Relaxed structures: I4/mmm In(110) on Pm-3m TiRu(100)

4 cells of In(110) on 5 of TiRu(100), with [1-1-1] along [012]; the film is strained by +3.6% and +2.6% in the plane and −4.8% along its normal. The learned potential PET-MAD placed the film on the substrate, for up to three pairs of terminations. DFT then relaxed up to 6 Å on each side of the interface, with the rest of the substrate held and the rest of the film rigid, and the same atoms of each slab alone.

The interface (In20Ru20Ti20), relaxed in r2SCAN+rVV10:
60
Lattice="3.0636 6.1272 0 -6.1272 3.0636 0 0 0 34.56" pbc="T T F"
Ti -6.125 3.066 6.523
Ti -3.061 3.066 6.523
Ti 0.002 3.066 6.523
Ti -3.061 6.13 6.523
Ti 0.002 6.13 6.523
Ru -1.531 1.528 7.935
Ru -4.595 4.591 7.935
Ru -1.531 4.591 7.935
Ru 1.532 4.591 7.935
Ru -1.531 7.655 7.935
Ti 0.001 0 9.523
Ti -3.063 3.063 9.523
Ti 0.001 3.063 9.523
Ti -3.063 6.127 9.523
Ti 0.001 6.127 9.523
Ru -1.531 1.531 11.031
Ru -4.595 4.594 11.031
Ru -1.531 4.594 11.031
Ru 1.533 4.594 11.031
Ru -1.531 7.658 11.031
Ti -6.118 3.059 12.606
Ti -3.056 3.059 12.607
Ti 0.009 3.06 12.606
Ti -3.056 6.122 12.611
Ti 0.008 6.123 12.607
Ru -1.516 1.524 14.062
Ru -4.58 4.59 14.053
Ru -1.516 4.589 14.058
Ru 1.551 4.587 14.054
Ru -1.515 7.651 14.055
Ti -3.044 3.048 15.695
Ti -6.097 3.057 15.689
Ti 0.014 3.06 15.683
Ti -3.036 6.117 15.708
Ti 0.039 6.114 15.691
Ru -4.582 4.575 17.022
Ru -1.483 4.576 17.034
Ru 1.546 4.579 17.028
Ru -1.487 7.646 17.028
Ru -1.505 1.526 17.079
In 0.202 2.986 18.909
In -3.015 3.231 18.876
In -0.079 6.14 18.887
In -3.05 9.02 18.857
In -2.067 5.045 20.981
In -1.251 1.515 21.202
In 1.591 4.304 21.153
In -1.364 7.991 21.164
In -1.423 3.881 23.715
In -4.487 5.413 23.715
In 0.109 6.944 23.715
In -2.955 8.476 23.715
In -0.656 1.578 25.937
In -3.72 3.11 25.937
In 0.876 4.641 25.937
In -2.188 6.173 25.937
In -1.422 3.879 28.161
In -4.485 5.411 28.161
In 0.11 6.943 28.161
In -2.953 8.475 28.161

The strained slab of I4/mmm In(110) alone (In20), relaxed in r2SCAN+rVV10:
20
Lattice="3.0636 6.1272 0 -6.1272 3.0636 0 0 0 22.4" pbc="T T F"
In -0.96 3.09 6.692
In -4.038 4.612 6.688
In 0.56 6.152 6.698
In -2.493 7.683 6.692
In -0.187 0.788 8.763
In -3.241 2.326 8.765
In 1.353 3.853 8.759
In -1.725 5.383 8.76
In -0.85 3.1 11.21
In -3.913 4.632 11.21
In 0.682 6.164 11.21
In -2.382 7.695 11.21
In -0.083 0.797 13.432
In -3.147 2.329 13.432
In 1.449 3.861 13.432
In -1.615 5.392 13.432
In -0.849 3.099 15.656
In -3.912 4.63 15.656
In 0.683 6.162 15.656
In -2.38 7.694 15.656
